Relaxed crystal structures

CrFeP (Pnma), relaxed in r2SCAN:
{"group": "Pnma", "cell": {"a": 5.854, "b": 3.576, "c": 6.566}, "sites": [["Cr", "4c", 0.0212, 0.25, 0.175], ["Fe", "4c", 0.1443, 0.25, 0.563], ["P", "4c", 0.2752, 0.25, 0.876]]}

NaMnP (Pnma), relaxed in r2SCAN:
{"group": "Pnma", "cell": {"a": 7.139, "b": 4.119, "c": 7.289}, "sites": [["Na", "4c", 0.0123, 0.25, 0.163], ["Mn", "4c", 0.1363, 0.25, 0.5669], ["P", "4c", 0.2953, 0.25, 0.8831]]}

LiMnP (Pnma), relaxed in r2SCAN:
{"group": "Pnma", "cell": {"a": 6.591, "b": 3.916, "c": 7.098}, "sites": [["Li", "4c", 0.0261, 0.25, 0.1664], ["Mn", "4c", 0.1384, 0.25, 0.5677], ["P", "4c", 0.2745, 0.25, 0.884]]}

MgCrP (Pnma), relaxed in r2SCAN:
{"group": "Pnma", "cell": {"a": 6.629, "b": 3.901, "c": 7.322}, "sites": [["Mg", "4c", 0.0299, 0.25, 0.1721], ["Cr", "4c", 0.1178, 0.25, 0.558], ["P", "4c", 0.2528, 0.25, 0.8739]]}

CrZnP (Pnma), relaxed in r2SCAN:
{"group": "Pnma", "cell": {"a": 6.027, "b": 3.873, "c": 7.775}, "sites": [["Cr", "4c", 0.0127, 0.25, 0.1505], ["Zn", "4c", 0.1577, 0.25, 0.5901], ["P", "4c", 0.2616, 0.25, 0.8911]]}
